Relaxed surfaces of Cs4Si2AlIn3P8 (P222)

Miller indices refer to the conventional cell with roughly a = 5.9 Å, b = 6.0 Å, c = 14.5 Å. A slab's termination, or an adsorbate's site, needn't be the most stable one. Unless it was free, the lattice is the bulk crystal's, which may come from another functional.

A (213) slab (5 Al, 20 Cs, 15 In, 40 P and 10 Si atoms), relaxed in r2SCAN+rVV10 with the first 36 atoms held:
90
Lattice="13.7012 0 0 -2.9175 16.2125 0 0 0 27.0664" pbc="T T F"
P -0.921 14.851 11.405
P 10.236 3.849 11.617
P 7.007 6.804 11.73
Cs 12.925 1.378 11.767
Si 5.244 5.375 11.759
Al 12.095 5.375 11.759
P 1.446 11.913 11.767
In 10.636 13.482 11.759
Cs 4.479 9.441 11.869
Cs 3.102 2.016 12.876
In 2.474 6.047 12.927
P 11.643 7.463 12.875
Cs 8.631 10.012 12.862
In 1.016 14.154 12.927
Si 7.866 14.154 12.927
P 6.124 12.686 13.112
P 2.952 15.82 13.089
P 0.252 4.731 13.151
P 7.241 16.195 13.741
P 4.696 5.192 13.953
Cs 7.386 2.721 14.103
Si -0.296 6.719 14.095
Al 6.555 6.719 14.095
P 1.467 8.148 14.066
P 9.608 13.257 14.103
In 5.096 14.826 14.095
Cs -1.061 10.785 14.205
Cs 11.264 3.359 15.212
P 6.103 8.807 15.211
Cs 3.092 11.356 15.198
In 10.636 7.391 15.263
Si 2.327 15.498 15.263
In 9.177 15.498 15.263
P 0.33 0.952 15.425
P 0.585 14.03 15.448
P 8.414 6.074 15.486
In -1.609 11.251 8.022
Cs 5.89 7.271 8.177
Cs -2.631 15.647 8.204
P 9.071 4.89 8.264
P 3.379 9.943 8.362
P 0.269 13.059 8.415
P 11.781 2.288 8.466
Si 5.113 11.184 8.611
P 4.708 13.364 8.833
In 0.186 3.592 8.866
P 2.332 2.42 8.977
Si 10.86 4.12 9.36
P 7.038 10.527 9.35
In 2.474 12.133 9.372
Cs 1.927 16.125 9.432
P 12.569 5.67 9.462
Cs 9.991 8.226 9.47
Al 3.722 3.976 9.794
Cs 8.967 0.777 10.081
Cs 0.614 8.639 10.423
In 6.578 12.764 10.524
In 8.122 4.843 10.564
P 3.457 6.148 10.57
Si -0.341 12.758 10.557
P 5.81 3.443 10.71
P 11.587 11.357 10.694
P 8.49 14.457 10.768
P 4.673 1.267 16.237
P -0.893 6.504 16.27
Si 7.84 8.047 16.415
Al 0.938 8.052 16.431
P 9.623 9.514 16.382
P 4.096 14.66 16.454
In -0.499 16.098 16.478
Cs 1.612 3.997 16.727
Cs 6.89 12.288 16.717
In 6.895 0.759 17.422
In 4.963 8.642 17.539
P 0.403 10.107 17.495
Cs 11.279 12.714 17.5
Cs 5.659 4.673 17.576
Si 13.44 0.674 17.719
P 8.784 15.344 17.789
P 2.718 7.365 17.929
In 10.488 1.278 18.342
P 8.349 2.476 18.28
Si 2.316 9.517 18.278
P 12.612 2.565 18.577
P 7.249 7.778 18.595
Al 8.97 9.31 18.612
P 4.055 10.735 18.656
Cs 1.668 13.403 18.83
P -1.43 16.005 18.791
Cs 10.417 5.355 18.864

A (133) slab (6 Al, 24 Cs, 18 In, 48 P and 12 Si atoms), relaxed in r2SCAN+rVV10 with the first 47 atoms held:
108
Lattice="15.3438 0 0 2.4733 18.8456 0 0 0 27.7011" pbc="T T F"
In 3.962 0.326 11.779
In 5.199 9.749 11.779
Si 12.87 9.749 11.779
P 4.658 17.333 11.891
P 13.502 4.852 12.003
P 11.207 8.222 12.006
Cs 7.869 1.699 12.155
Cs 16.697 11.276 12.166
P 7.156 14.57 12.172
Cs 15.399 1.668 12.255
Cs 9.044 11.224 12.333
P 5.74 4.6 12.43
P 3.241 8.211 12.416
P 12.239 17.295 12.386
P 14.534 14.344 12.515
Si 3.962 3.185 12.676
In 11.634 3.185 12.676
Al 12.87 12.608 12.676
In 3.962 6.045 13.573
In 5.199 15.467 13.573
Si 12.87 15.467 13.573
P 2.184 4.206 13.686
P 13.502 10.571 13.797
P 11.207 13.941 13.8
Cs 7.869 7.418 13.95
P 4.683 1.443 13.967
Cs 15.399 7.387 14.049
Cs 16.697 16.995 13.961
Cs 9.044 16.943 14.128
P 9.766 4.168 14.181
P 5.74 10.319 14.225
P 3.241 13.93 14.21
P 12.06 1.218 14.309
Si 3.962 8.904 14.47
In 11.634 8.904 14.47
Al 12.87 18.327 14.47
In 2.725 2.341 15.368
Si 10.397 2.341 15.368
In 3.962 11.763 15.368
P 2.184 9.925 15.48
P 8.734 0.814 15.595
P 13.502 16.289 15.591
Cs 7.869 13.137 15.744
Cs 14.223 3.868 15.755
P 4.683 7.162 15.761
Cs 15.399 13.106 15.844
Cs 6.571 3.816 15.922
In 7.711 17.251 8.061
Cs 1.359 0.114 8.549
Cs 10.39 9.204 8.598
P 8.152 12.019 8.765
P 12.176 5.913 8.87
P 5.733 15.655 8.858
P 14.345 2.745 8.952
In 14.335 10.671 8.999
Si 6.674 10.603 9.431
Al 12.826 1.17 9.663
In 5.399 3.897 9.818
Si 12.82 4.062 9.915
P 4.672 11.464 9.901
P 16.02 17.839 9.917
In 6.378 13.42 9.977
Cs 1.195 5.569 10.131
P 11.063 2.572 10.26
Cs 10.351 14.712 10.301
Cs 2.553 14.764 10.331
P 7.099 8.701 10.352
P 3.284 2.493 10.633
Cs 8.977 5.544 10.581
P 12.332 11.602 10.611
P 8.217 17.754 10.636
P 14.476 8.577 10.708
Al 12.804 6.86 10.919
Si 6.481 16.32 10.871
In 14.295 16.646 11.126
P 9.594 9.88 15.633
P 0.601 0.931 15.655
P 6.057 15.942 15.909
In 4.453 17.789 16.08
Al 10.367 5.339 16.229
P 12.024 7.147 16.341
In 11.638 14.658 16.329
Si 4.067 14.709 16.358
In 2.534 7.704 16.921
Si 10.15 8.17 17.171
Al 10.931 10.908 17.17
P 10.961 3.262 17.336
P 8.7 6.535 17.391
P 2.684 16.333 17.354
P 4.476 12.883 17.544
P 12.522 12.568 17.633
Cs 8.124 18.559 17.682
Cs 6.537 9.495 17.763
Cs 14.433 9.502 17.775
Cs 15.392 18.794 17.765
Si 1.139 1.166 17.923
P 3.161 2.332 17.899
P 16.138 6.511 18.133
P 9.774 14.975 18.128
In 9.012 1.688 18.213
In 1.511 4.171 18.484
Si 10.599 13.048 18.615
P 3.923 17.772 18.638
P 10.884 9.467 19.005
P 15.091 2.487 19.052
P 9.433 11.219 19.112
Cs 12.841 5.328 19.462
Cs 6.121 15.091 19.509

A (133) slab (6 Al, 24 Cs, 18 In, 48 P and 12 Si atoms), relaxed in r2SCAN+rVV10 with the first 47 atoms held:
108
Lattice="15.3438 0 0 2.4733 18.8456 0 0 0 27.7011" pbc="T T F"
In 3.962 0.326 11.779
In 5.199 9.749 11.779
Si 12.87 9.749 11.779
P 4.658 17.333 11.891
P 13.502 4.852 12.003
P 11.207 8.222 12.006
Cs 7.869 1.699 12.155
Cs 16.697 11.276 12.166
P 7.156 14.57 12.172
Cs 15.399 1.668 12.255
Cs 9.044 11.224 12.333
P 5.74 4.6 12.43
P 3.241 8.211 12.416
P 12.239 17.295 12.386
P 14.534 14.344 12.515
Si 3.962 3.185 12.676
In 11.634 3.185 12.676
Al 12.87 12.608 12.676
In 3.962 6.045 13.573
In 5.199 15.467 13.573
Si 12.87 15.467 13.573
P 2.184 4.206 13.686
P 13.502 10.571 13.797
P 11.207 13.941 13.8
Cs 7.869 7.418 13.95
P 4.683 1.443 13.967
Cs 15.399 7.387 14.049
Cs 16.697 16.995 13.961
Cs 9.044 16.943 14.128
P 9.766 4.168 14.181
P 5.74 10.319 14.225
P 3.241 13.93 14.21
P 12.06 1.218 14.309
Si 3.962 8.904 14.47
In 11.634 8.904 14.47
Al 12.87 18.327 14.47
In 2.725 2.341 15.368
Si 10.397 2.341 15.368
In 3.962 11.763 15.368
P 2.184 9.925 15.48
P 8.734 0.814 15.595
P 13.502 16.289 15.591
Cs 7.869 13.137 15.744
Cs 14.223 3.868 15.755
P 4.683 7.162 15.761
Cs 15.399 13.106 15.844
Cs 6.571 3.816 15.922
In 7.711 17.271 8.059
Cs 1.359 0.107 8.554
Cs 10.385 9.193 8.604
P 8.159 12.005 8.77
P 5.752 15.65 8.849
P 14.341 2.735 8.948
P 12.191 5.917 8.865
In 14.32 10.655 9.004
Si 6.674 10.596 9.433
Al 12.819 1.171 9.667
In 5.349 3.989 9.82
Si 12.823 4.063 9.913
P 4.675 11.465 9.905
P 16.017 17.841 9.923
In 6.388 13.418 9.97
Cs 1.173 5.552 10.12
P 11.057 2.578 10.259
P 7.083 8.688 10.348
Cs 10.344 14.716 10.297
Cs 2.571 14.772 10.321
P 3.29 2.496 10.629
Cs 8.99 5.537 10.571
P 12.334 11.602 10.611
P 8.217 17.756 10.641
P 14.475 8.576 10.713
Al 12.798 6.854 10.922
Si 6.481 16.319 10.866
In 14.294 16.641 11.125
P 9.593 9.88 15.633
P 0.6 0.926 15.659
P 6.052 15.936 15.915
In 4.461 17.792 16.078
Al 10.364 5.342 16.229
P 12.026 7.149 16.346
In 11.639 14.657 16.328
Si 4.064 14.708 16.356
In 2.533 7.699 16.919
Si 10.15 8.17 17.172
Al 10.93 10.909 17.17
P 10.956 3.263 17.338
P 8.699 6.537 17.395
P 2.681 16.335 17.358
P 4.469 12.886 17.547
P 12.521 12.567 17.635
Cs 8.138 18.558 17.675
Cs 15.381 18.802 17.749
Cs 6.54 9.49 17.762
Cs 14.431 9.502 17.773
Si 1.134 1.166 17.924
P 3.158 2.325 17.902
P 16.14 6.509 18.136
P 9.772 14.974 18.125
In 9.008 1.699 18.209
In 1.512 4.168 18.49
Si 10.597 13.049 18.615
P 3.918 17.767 18.634
P 15.085 2.487 19.049
P 10.883 9.468 19.006
P 9.432 11.22 19.113
Cs 12.828 5.339 19.462
Cs 6.135 15.088 19.51
